Relaxed structures: I-42d CuAlSe2(101) on P63/mmc WSe2(0001)

3 cells of CuAlSe2(101) on 11 of WSe2(0001), with [010] along [1-100]; the film is strained by +2.5% and −2.0% in the plane and −0.5% along its normal. The learned potential PET-MAD placed the film on the substrate, for up to three pairs of terminations. DFT then relaxed up to 6 Å on each side of the interface, with the rest of the substrate held and the rest of the film rigid, and the same atoms of each slab alone.

The interface (30 Al, 30 Cu, 148 Se and 44 W atoms), relaxed in r2SCAN+rVV10:
252
Lattice="0 5.7146 0 -18.1462 -2.8573 0 0 0 64" pbc="T T F"
Se -16.49 -1.912 7.056
Se -13.191 -1.912 7.056
Se -18.14 0.946 7.056
Se -14.841 0.946 7.056
Se -11.541 0.946 7.056
Se -8.242 0.946 7.056
Se -4.943 0.946 7.056
Se -1.643 0.946 7.056
Se -9.892 3.803 7.056
Se -6.592 3.803 7.056
Se -3.293 3.803 7.056
W -18.142 -0.959 8.719
W -14.843 -0.959 8.719
W -11.544 -0.959 8.719
W -8.245 -0.959 8.719
W -16.493 1.898 8.719
W -13.194 1.898 8.719
W -9.894 1.898 8.719
W -6.595 1.898 8.719
W -3.296 1.898 8.719
W -4.945 4.755 8.719
W -1.646 4.755 8.719
Se -16.493 -1.912 10.38
Se -13.193 -1.912 10.38
Se -18.142 0.945 10.38
Se -14.843 0.945 10.38
Se -11.544 0.945 10.38
Se -8.245 0.945 10.38
Se -4.945 0.945 10.38
Se -1.646 0.945 10.38
Se -9.894 3.802 10.38
Se -6.595 3.803 10.38
Se -3.296 3.803 10.38
Se -14.847 -0.952 13.696
Se -11.548 -0.952 13.696
Se -8.248 -0.952 13.696
Se -16.497 1.905 13.696
Se -13.197 1.905 13.696
Se -9.898 1.905 13.696
Se -6.599 1.905 13.696
Se -3.299 1.905 13.696
Se 0 1.905 13.696
Se -4.949 4.762 13.696
Se -1.65 4.762 13.696
W -16.497 -1.905 15.362
W -13.197 -1.905 15.362
W -14.847 0.952 15.362
W -11.548 0.952 15.362
W -8.248 0.952 15.362
W -4.949 0.952 15.362
W -1.65 0.952 15.362
W -9.898 3.81 15.362
W -6.599 3.81 15.362
W -3.299 3.81 15.362
W 0 3.81 15.362
Se -14.847 -0.952 17.028
Se -11.548 -0.952 17.028
Se -8.248 -0.952 17.028
Se -16.497 1.905 17.028
Se -13.197 1.905 17.028
Se -9.898 1.905 17.028
Se -6.599 1.905 17.028
Se -3.299 1.905 17.028
Se 0 1.905 17.028
Se -4.949 4.762 17.028
Se -1.65 4.762 17.028
Se -16.497 -1.905 20.237
Se -13.197 -1.905 20.237
Se -14.847 0.952 20.237
Se -11.548 0.952 20.237
Se -8.248 0.952 20.237
Se -4.949 0.952 20.237
Se -1.65 0.952 20.237
Se -9.898 3.81 20.237
Se -6.599 3.81 20.237
Se -3.299 3.81 20.237
Se 0 3.81 20.237
W -14.847 -0.952 21.904
W -11.548 -0.952 21.904
W -8.248 -0.952 21.904
W -16.497 1.905 21.904
W -13.197 1.905 21.904
W -9.898 1.905 21.904
W -6.599 1.905 21.904
W -3.299 1.905 21.904
W 0 1.905 21.904
W -4.949 4.762 21.904
W -1.65 4.762 21.904
Se -16.497 -1.905 23.57
Se -13.197 -1.905 23.57
Se -14.847 0.952 23.57
Se -11.548 0.952 23.57
Se -8.248 0.952 23.57
Se -4.949 0.952 23.57
Se -1.65 0.952 23.57
Se -9.898 3.81 23.57
Se -6.599 3.81 23.57
Se -3.299 3.81 23.57
Se 0 3.81 23.57
Se -14.858 -1.021 26.846
Se -13.198 1.833 26.845
Se -11.55 -1.02 26.851
Se -8.245 -1.015 26.861
Se -16.503 1.843 26.852
Se -9.9 1.837 26.855
Se -6.604 1.849 26.868
Se -0.009 1.845 26.86
Se -3.303 1.853 26.869
Se -4.953 4.707 26.872
Se -1.662 4.708 26.865
W -16.501 -1.967 28.524
W -13.209 -1.978 28.508
W -14.846 0.881 28.511
W -11.553 0.887 28.521
W -8.257 0.886 28.528
W -4.952 0.901 28.532
W -1.655 0.895 28.533
W -9.898 3.741 28.518
W -6.605 3.753 28.539
W -3.302 3.754 28.539
W -0.007 3.753 28.52
Se -14.848 -1.02 30.189
Se -11.56 -1.035 30.161
Se -8.261 -1.016 30.204
Se -16.488 1.829 30.172
Se -13.205 1.838 30.185
Se -9.907 1.842 30.192
Se -6.615 1.838 30.193
Se -3.3 1.845 30.205
Se -0.002 1.857 30.185
Se -4.952 4.718 30.194
Se -1.648 4.704 30.205
Se -17.496 -2.571 33.263
Se -11.427 0.304 33.261
Se -5.404 3.132 33.251
Cu -10.129 -1.433 33.827
Cu -16.196 1.408 33.828
Cu -4.094 1.397 33.793
Cu -12.677 -1.215 34.512
Cu -6.634 1.62 34.52
Cu -0.593 4.481 34.516
Se -14.933 -0.215 34.785
Se -2.839 -0.217 34.781
Se -8.88 2.648 34.789
Al -16.85 -1.62 35.308
Al -10.798 1.251 35.312
Al -4.751 4.086 35.296
Se -6.552 -0.169 36.01
Se -12.608 2.704 36.006
Se -0.509 2.693 36.012
Al -14.488 1.318 36.598
Al -2.393 1.313 36.597
Al -8.438 4.177 36.602
Se -10.234 -0.095 37.235
Se -16.283 2.758 37.236
Se -4.184 2.759 37.232
Cu -12.075 -1.537 37.832
Cu -18.125 1.318 37.832
Cu -6.026 1.319 37.829
Se -13.881 -0.065 38.466
Se -1.783 -0.065 38.466
Se -7.832 2.792 38.466
Cu -15.694 -1.532 39.087
Cu -9.646 1.326 39.087
Cu -3.597 4.183 39.087
Se -17.528 -0.09 39.711
Se -5.43 -0.09 39.711
Se -11.479 2.767 39.711
Al -13.294 1.331 40.324
Al -1.196 1.331 40.324
Al -7.245 4.188 40.324
Se -9.076 -0.113 40.941
Se -15.125 2.744 40.941
Se -3.027 2.744 40.941
Al -10.902 -1.53 41.561
Al -16.951 1.328 41.561
Al -4.854 1.328 41.561
Se -12.712 -0.086 42.173
Se -0.615 -0.086 42.173
Se -6.663 2.771 42.173
Cu -14.54 -1.539 42.793
Cu -8.491 1.319 42.793
Cu -2.442 4.176 42.793
Se -16.349 -0.065 43.417
Se -4.251 -0.065 43.417
Se -10.3 2.792 43.417
Cu -12.114 1.326 44.038
Cu -0.016 1.326 44.038
Cu -6.065 4.183 44.038
Se -7.898 -0.09 44.663
Se -13.947 2.767 44.663
Se -1.849 2.767 44.663
Al -9.713 -1.526 45.275
Al -15.762 1.331 45.275
Al -3.664 1.331 45.275
Se -11.544 -0.113 45.892
Se -17.593 2.744 45.892
Se -5.495 2.744 45.892
Al -13.37 -1.53 46.513
Al -7.322 1.328 46.513
Al -1.273 4.185 46.513
Se -15.18 -0.086 47.125
Se -3.083 -0.086 47.125
Se -9.131 2.771 47.125
Cu -17.008 -1.539 47.744
Cu -10.959 1.319 47.744
Cu -4.91 4.176 47.744
Se -6.719 -0.065 48.368
Se -12.768 2.792 48.368
Se -0.67 2.792 48.368
Cu -14.582 1.326 48.989
Cu -2.484 1.326 48.989
Cu -8.533 4.183 48.989
Se -10.366 -0.09 49.614
Se -16.415 2.767 49.614
Se -4.317 2.767 49.614
Al -12.181 -1.526 50.227
Al -6.132 1.331 50.227
Al -0.084 4.188 50.227
Se -14.012 -0.113 50.844
Se -1.915 -0.113 50.844
Se -7.964 2.744 50.844
Al -15.838 -1.53 51.464
Al -9.79 1.328 51.464
Al -3.741 4.185 51.464
Se -17.669 -0.115 52.054
Se -5.572 -0.115 52.054
Se -11.621 2.742 52.054
Cu -13.456 1.336 52.788
Cu -1.359 1.336 52.788
Cu -7.408 4.193 52.788
Se -9.271 -0.083 53.309
Se -15.32 2.774 53.309
Se -3.222 2.774 53.309
Cu -10.99 -1.693 53.998
Cu -17.038 1.164 53.998
Cu -4.941 1.164 53.998
Se -12.87 -0.229 54.505
Se -6.821 2.628 54.505
Se -0.772 5.485 54.505
Al -14.796 -1.559 55.23
Al -8.747 1.298 55.23
Al -2.698 4.156 55.23
Al -12.525 1.747 55.718
Al -0.427 1.747 55.718
Al -6.476 4.604 55.718
Se -16.5 -0.081 55.973
Se -4.402 -0.081 55.973
Se -10.451 2.776 55.973
Se -8.139 -0.146 56.966
Se -14.188 2.711 56.966
Se -2.09 2.711 56.966

The strained slab of I-42d CuAlSe2(101) alone (30 Al, 30 Cu and 60 Se atoms), relaxed in r2SCAN+rVV10:
120
Lattice="0 5.7146 0 -18.1462 -2.8573 0 0 0 38.4" pbc="T T F"
Se -17.482 -2.601 7.322
Se -11.433 0.256 7.322
Se -5.384 3.114 7.322
Cu -10.147 -1.43 8.032
Cu -16.196 1.427 8.032
Cu -4.098 1.427 8.032
Cu -12.677 -1.214 8.651
Cu -6.628 1.643 8.651
Cu -0.579 4.5 8.651
Se -14.94 -0.234 8.927
Se -2.842 -0.234 8.927
Se -8.891 2.624 8.927
Al -16.867 -1.65 9.386
Al -10.818 1.207 9.386
Al -4.769 4.065 9.386
Se -6.562 -0.183 10.115
Se -12.611 2.674 10.115
Se -0.514 2.675 10.115
Al -14.502 1.312 10.726
Al -2.405 1.312 10.726
Al -8.454 4.169 10.726
Se -10.253 -0.103 11.345
Se -16.302 2.754 11.345
Se -4.204 2.754 11.345
Cu -12.083 -1.557 11.941
Cu -18.132 1.301 11.941
Cu -6.035 1.301 11.941
Se -13.892 -0.081 12.581
Se -1.794 -0.081 12.581
Se -7.843 2.777 12.581
Cu -15.705 -1.547 13.202
Cu -9.657 1.31 13.202
Cu -3.608 4.167 13.202
Se -17.538 -0.106 13.826
Se -5.441 -0.106 13.826
Se -11.49 2.752 13.826
Al -13.305 1.315 14.439
Al -1.207 1.315 14.439
Al -7.256 4.173 14.439
Se -9.087 -0.129 15.056
Se -15.136 2.729 15.056
Se -3.038 2.729 15.056
Al -10.913 -1.545 15.677
Al -16.962 1.312 15.677
Al -4.864 1.312 15.677
Se -12.723 -0.102 16.288
Se -6.674 2.756 16.288
Se -0.625 5.613 16.288
Cu -14.551 -1.554 16.908
Cu -8.502 1.303 16.908
Cu -2.453 4.16 16.908
Se -16.36 -0.081 17.532
Se -4.262 -0.081 17.532
Se -10.311 2.777 17.532
Cu -12.125 1.31 18.153
Cu -0.027 1.31 18.153
Cu -6.076 4.167 18.153
Se -7.909 -0.106 18.778
Se -13.958 2.752 18.778
Se -1.86 2.752 18.778
Al -15.773 1.315 19.39
Al -3.675 1.315 19.39
Al -9.724 4.173 19.39
Se -11.555 -0.129 20.008
Se -17.604 2.729 20.008
Se -5.506 2.729 20.008
Al -13.381 -1.545 20.628
Al -7.332 1.312 20.628
Al -1.284 4.169 20.628
Se -15.191 -0.102 21.24
Se -3.094 -0.102 21.24
Se -9.142 2.755 21.24
Cu -17.019 -1.554 21.86
Cu -10.97 1.303 21.86
Cu -4.921 4.16 21.86
Se -6.73 -0.081 22.483
Se -12.779 2.777 22.483
Se -0.681 2.777 22.483
Cu -14.593 1.31 23.104
Cu -2.495 1.31 23.104
Cu -8.544 4.167 23.104
Se -10.377 -0.106 23.729
Se -16.426 2.752 23.729
Se -4.328 2.752 23.729
Al -12.192 -1.542 24.342
Al -6.143 1.315 24.342
Al -0.094 4.173 24.342
Se -14.023 -0.128 24.959
Se -1.926 -0.128 24.959
Se -7.974 2.729 24.959
Al -15.849 -1.545 25.579
Al -9.801 1.312 25.579
Al -3.752 4.169 25.579
Se -17.68 -0.131 26.169
Se -5.583 -0.131 26.169
Se -11.632 2.727 26.169
Cu -13.467 1.32 26.904
Cu -1.37 1.32 26.904
Cu -7.418 4.178 26.904
Se -9.282 -0.098 27.425
Se -15.331 2.759 27.425
Se -3.233 2.759 27.425
Cu -11.001 -1.708 28.113
Cu -17.049 1.149 28.113
Cu -4.952 1.149 28.113
Se -12.881 -0.245 28.62
Se -6.832 2.613 28.62
Se -0.783 5.47 28.62
Al -14.806 -1.574 29.345
Al -8.758 1.283 29.345
Al -2.709 4.14 29.345
Al -12.536 1.731 29.834
Al -0.438 1.731 29.834
Al -6.487 4.589 29.834
Se -16.511 -0.097 30.088
Se -4.413 -0.097 30.088
Se -10.462 2.76 30.088
Se -8.15 -0.162 31.081
Se -14.198 2.695 31.081
Se -2.101 2.695 31.081

The interface (30 Al, 30 Cu, 148 Se and 44 W atoms), relaxed in r2SCAN+rVV10:
252
Lattice="0 5.7146 0 -18.1462 -2.8573 0 0 0 64" pbc="T T F"
Se -16.49 -1.912 7.016
Se -13.191 -1.912 7.016
Se -18.14 0.946 7.016
Se -14.841 0.946 7.016
Se -11.541 0.946 7.016
Se -8.242 0.946 7.016
Se -4.943 0.946 7.016
Se -1.643 0.946 7.016
Se -9.892 3.803 7.016
Se -6.592 3.803 7.016
Se -3.293 3.803 7.016
W -18.142 -0.959 8.679
W -14.843 -0.959 8.679
W -11.544 -0.959 8.679
W -8.245 -0.959 8.679
W -16.493 1.898 8.679
W -13.194 1.898 8.679
W -9.894 1.898 8.679
W -6.595 1.898 8.679
W -3.296 1.898 8.679
W -4.945 4.755 8.679
W -1.646 4.755 8.679
Se -16.493 -1.912 10.34
Se -13.193 -1.912 10.34
Se -18.142 0.945 10.34
Se -14.843 0.945 10.34
Se -11.544 0.945 10.34
Se -8.245 0.945 10.34
Se -4.945 0.945 10.34
Se -1.646 0.945 10.34
Se -9.894 3.802 10.34
Se -6.595 3.803 10.34
Se -3.296 3.803 10.34
Se -14.847 -0.952 13.655
Se -11.548 -0.952 13.655
Se -8.248 -0.952 13.655
Se -16.497 1.905 13.655
Se -13.197 1.905 13.655
Se -9.898 1.905 13.655
Se -6.599 1.905 13.655
Se -3.299 1.905 13.655
Se 0 1.905 13.655
Se -4.949 4.762 13.655
Se -1.65 4.762 13.655
W -16.497 -1.905 15.322
W -13.197 -1.905 15.322
W -14.847 0.952 15.322
W -11.548 0.952 15.322
W -8.248 0.952 15.322
W -4.949 0.952 15.322
W -1.65 0.952 15.322
W -9.898 3.81 15.322
W -6.599 3.81 15.322
W -3.299 3.81 15.322
W 0 3.81 15.322
Se -14.847 -0.952 16.988
Se -11.548 -0.952 16.988
Se -8.248 -0.952 16.988
Se -16.497 1.905 16.988
Se -13.197 1.905 16.988
Se -9.898 1.905 16.988
Se -6.599 1.905 16.988
Se -3.299 1.905 16.988
Se 0 1.905 16.988
Se -4.949 4.762 16.988
Se -1.65 4.762 16.988
Se -16.497 -1.905 20.197
Se -13.197 -1.905 20.197
Se -14.847 0.952 20.197
Se -11.548 0.952 20.197
Se -8.248 0.952 20.197
Se -4.949 0.952 20.197
Se -1.65 0.952 20.197
Se -9.898 3.81 20.197
Se -6.599 3.81 20.197
Se -3.299 3.81 20.197
Se 0 3.81 20.197
W -14.847 -0.952 21.863
W -11.548 -0.952 21.863
W -8.248 -0.952 21.863
W -16.497 1.905 21.863
W -13.197 1.905 21.863
W -9.898 1.905 21.863
W -6.599 1.905 21.863
W -3.299 1.905 21.863
W 0 1.905 21.863
W -4.949 4.762 21.863
W -1.65 4.762 21.863
Se -16.497 -1.905 23.53
Se -13.197 -1.905 23.53
Se -14.847 0.952 23.53
Se -11.548 0.952 23.53
Se -8.248 0.952 23.53
Se -4.949 0.952 23.53
Se -1.65 0.952 23.53
Se -9.898 3.81 23.53
Se -6.599 3.81 23.53
Se -3.299 3.81 23.53
Se 0 3.81 23.53
Se -14.851 -0.952 26.817
Se -11.553 -0.944 26.824
Se -8.252 -0.938 26.82
Se -16.496 1.909 26.814
Se -13.197 1.906 26.82
Se -9.904 1.915 26.824
Se -6.607 1.924 26.818
Se -3.302 1.921 26.81
Se -0.002 1.909 26.81
Se -4.956 4.778 26.815
Se -1.656 4.772 26.809
W -16.503 -1.9 28.484
W -13.206 -1.905 28.485
W -14.846 0.952 28.482
W -11.551 0.961 28.495
W -8.251 0.965 28.487
W -4.952 0.974 28.475
W -1.653 0.961 28.476
W -9.899 3.822 28.486
W -6.603 3.827 28.488
W -3.303 3.824 28.48
W -0.008 3.815 28.472
Se -11.559 -0.955 30.146
Se -16.502 1.897 30.133
Se -3.298 1.916 30.142
Se -0.011 1.917 30.142
Se -4.949 4.793 30.135
Se -1.651 4.772 30.148
Se -14.854 -0.951 30.155
Se -8.251 -0.937 30.159
Se -13.205 1.908 30.16
Se -9.896 1.922 30.15
Se -6.601 1.919 30.153
Se -16.795 -2.39 33.273
Se -10.765 0.465 33.265
Se -4.7 3.278 33.278
Se -14.513 0.542 34.193
Se -2.416 0.533 34.193
Se -8.46 3.392 34.195
Al -12.442 -0.489 34.502
Al -6.395 2.347 34.5
Al -0.339 5.226 34.489
Al -16.201 -0.927 34.99
Al -10.152 1.922 34.982
Al -4.102 4.765 34.977
Se -18.143 0.381 35.688
Se -6.043 0.358 35.689
Se -12.091 3.232 35.688
Cu -7.929 -1.093 36.182
Cu -13.972 1.77 36.177
Cu -1.876 1.77 36.174
Se -15.68 -2.328 36.89
Se -9.632 0.528 36.889
Se -3.584 3.382 36.891
Cu -11.496 -0.931 37.408
Cu -17.543 1.927 37.414
Cu -5.447 1.917 37.405
Se -13.321 0.502 38.133
Se -1.224 0.502 38.132
Se -7.27 3.354 38.134
Al -15.146 -0.918 38.742
Al -9.098 1.939 38.742
Al -3.049 4.797 38.742
Se -16.978 0.496 39.358
Se -4.88 0.496 39.358
Se -10.929 3.353 39.358
Al -6.706 -0.921 39.979
Al -12.755 1.936 39.979
Al -0.657 1.936 39.979
Se -8.516 0.522 40.591
Se -14.565 3.38 40.591
Se -2.467 3.38 40.591
Cu -10.344 -0.93 41.211
Cu -16.392 1.927 41.211
Cu -4.295 1.927 41.211
Se -12.152 0.543 41.834
Se -0.055 0.543 41.834
Se -6.104 3.401 41.834
Cu -13.966 -0.923 42.455
Cu -7.918 1.934 42.455
Cu -1.869 4.792 42.455
Se -15.8 0.518 43.08
Se -3.702 0.519 43.08
Se -9.751 3.376 43.08
Al -17.614 -0.918 43.693
Al -11.566 1.94 43.693
Al -5.517 4.797 43.693
Se -7.348 0.496 44.31
Se -13.397 3.353 44.31
Se -1.299 3.353 44.31
Al -9.174 -0.921 44.93
Al -15.223 1.936 44.93
Al -3.126 1.936 44.93
Se -17.033 -2.335 45.542
Se -10.984 0.522 45.542
Se -4.935 3.38 45.542
Cu -12.812 -0.93 46.162
Cu -6.763 1.927 46.162
Cu -0.714 4.785 46.162
Se -14.621 0.543 46.786
Se -2.523 0.543 46.786
Se -8.572 3.401 46.786
Cu -16.434 -0.923 47.406
Cu -10.386 1.934 47.406
Cu -4.337 4.791 47.406
Se -6.17 0.518 48.031
Se -12.219 3.376 48.031
Se -0.121 3.376 48.031
Al -7.985 -0.918 48.644
Al -14.034 1.939 48.644
Al -1.936 1.94 48.644
Se -15.865 -2.362 49.261
Se -9.816 0.496 49.261
Se -3.768 3.353 49.261
Al -11.642 -0.921 49.881
Al -17.691 1.936 49.881
Al -5.594 1.936 49.881
Se -13.452 0.522 50.493
Se -1.355 0.522 50.493
Se -7.403 3.38 50.493
Cu -15.28 -0.93 51.113
Cu -9.231 1.927 51.113
Cu -3.182 4.785 51.113
Se -17.089 0.543 51.737
Se -4.991 0.543 51.737
Se -11.04 3.401 51.737
Cu -6.792 -0.934 52.374
Cu -12.84 1.923 52.374
Cu -0.743 1.923 52.374
Se -8.628 0.515 52.967
Se -14.677 3.372 52.967
Se -2.579 3.372 52.967
Al -10.429 -0.921 53.595
Al -16.477 1.937 53.595
Al -4.38 1.937 53.595
Se -12.317 0.44 54.202
Se -0.219 0.44 54.202
Se -6.268 3.297 54.202
Al -14.118 -1.027 54.929
Al -8.069 1.83 54.929
Al -2.021 4.687 54.929
Se -16.06 0.376 55.375
Se -3.963 0.376 55.375
Se -10.011 3.233 55.375
Cu -6.229 -0.575 55.664
Cu -12.277 2.282 55.664
Cu -0.18 2.282 55.664
Cu -8.742 -0.809 56.215
Cu -14.791 2.049 56.215
Cu -2.693 2.049 56.215
Se -13.528 -1.985 56.998
Se -7.479 0.872 56.998
Se -1.431 3.73 56.998

The strained slab of I-42d CuAlSe2(101) alone (30 Al, 30 Cu and 60 Se atoms), relaxed in r2SCAN+rVV10:
120
Lattice="0 5.7146 0 -18.1462 -2.8573 0 0 0 38.4" pbc="T T F"
Se -16.826 -2.372 7.307
Se -10.776 0.485 7.307
Se -4.727 3.342 7.306
Se -14.508 0.546 8.313
Se -2.41 0.547 8.313
Se -8.458 3.404 8.313
Al -12.43 -0.483 8.566
Al -6.38 2.374 8.564
Al -0.333 5.23 8.565
Al -16.205 -0.94 9.048
Al -10.156 1.918 9.048
Al -4.107 4.775 9.047
Se -18.133 0.388 9.766
Se -6.035 0.389 9.765
Se -12.084 3.246 9.765
Cu -7.921 -1.054 10.282
Cu -13.969 1.802 10.281
Cu -1.873 1.803 10.282
Se -15.695 -2.321 10.968
Se -9.646 0.537 10.967
Se -3.598 3.395 10.967
Cu -11.502 -0.924 11.496
Cu -17.551 1.934 11.496
Cu -5.454 1.934 11.497
Se -13.33 0.507 12.219
Se -1.233 0.507 12.219
Se -7.282 3.364 12.219
Al -15.161 -0.909 12.823
Al -9.112 1.948 12.823
Al -3.064 4.805 12.823
Se -16.992 0.504 13.44
Se -4.895 0.504 13.44
Se -10.944 3.362 13.44
Al -6.721 -0.913 14.061
Al -12.77 1.945 14.061
Al -0.672 1.945 14.061
Se -8.531 0.531 14.673
Se -14.579 3.388 14.673
Se -2.482 3.388 14.673
Cu -10.358 -0.921 15.292
Cu -16.407 1.936 15.292
Cu -4.31 1.936 15.292
Se -12.167 0.552 15.916
Se -0.07 0.552 15.916
Se -6.119 3.409 15.916
Cu -13.981 -0.914 16.537
Cu -7.933 1.943 16.537
Cu -1.884 4.8 16.537
Se -15.814 0.527 17.162
Se -3.717 0.527 17.162
Se -9.766 3.384 17.162
Al -17.629 -0.909 17.775
Al -11.58 1.948 17.775
Al -5.532 4.805 17.775
Se -7.363 0.504 18.392
Se -13.412 3.361 18.392
Se -1.314 3.361 18.392
Al -9.189 -0.913 19.012
Al -15.238 1.945 19.012
Al -3.14 1.945 19.012
Se -17.048 -2.326 19.624
Se -10.999 0.531 19.624
Se -4.95 3.388 19.624
Cu -12.826 -0.921 20.244
Cu -6.778 1.936 20.244
Cu -0.729 4.793 20.244
Se -14.635 0.552 20.867
Se -2.538 0.552 20.867
Se -8.587 3.409 20.867
Cu -16.449 -0.914 21.488
Cu -10.401 1.943 21.488
Cu -4.352 4.8 21.488
Se -6.185 0.527 22.113
Se -12.234 3.384 22.113
Se -0.136 3.384 22.113
Al -8 -0.909 22.726
Al -14.048 1.948 22.726
Al -1.951 1.948 22.726
Se -15.88 -2.353 23.343
Se -9.831 0.504 23.343
Se -3.782 3.362 23.343
Al -11.657 -0.913 23.963
Al -17.706 1.945 23.963
Al -5.608 1.945 23.963
Se -13.467 0.531 24.575
Se -1.369 0.531 24.575
Se -7.418 3.388 24.575
Cu -15.294 -0.921 25.195
Cu -9.246 1.936 25.195
Cu -3.197 4.793 25.195
Se -17.103 0.552 25.819
Se -5.006 0.552 25.819
Se -11.055 3.409 25.819
Cu -6.807 -0.925 26.456
Cu -12.855 1.932 26.456
Cu -0.758 1.932 26.456
Se -8.643 0.523 27.048
Se -14.691 3.38 27.048
Se -2.594 3.38 27.048
Al -10.444 -0.912 27.677
Al -16.492 1.945 27.677
Al -4.395 1.945 27.677
Se -12.332 0.448 28.284
Se -0.234 0.448 28.284
Se -6.283 3.305 28.284
Al -14.133 -1.019 29.011
Al -8.084 1.839 29.011
Al -2.035 4.696 29.011
Se -16.075 0.385 29.457
Se -3.977 0.385 29.457
Se -10.026 3.242 29.457
Cu -6.243 -0.566 29.745
Cu -12.292 2.291 29.745
Cu -0.195 2.291 29.745
Cu -8.757 -0.8 30.297
Cu -14.806 2.057 30.297
Cu -2.708 2.057 30.297
Se -13.543 -1.976 31.08
Se -7.494 0.881 31.08
Se -1.445 3.738 31.08
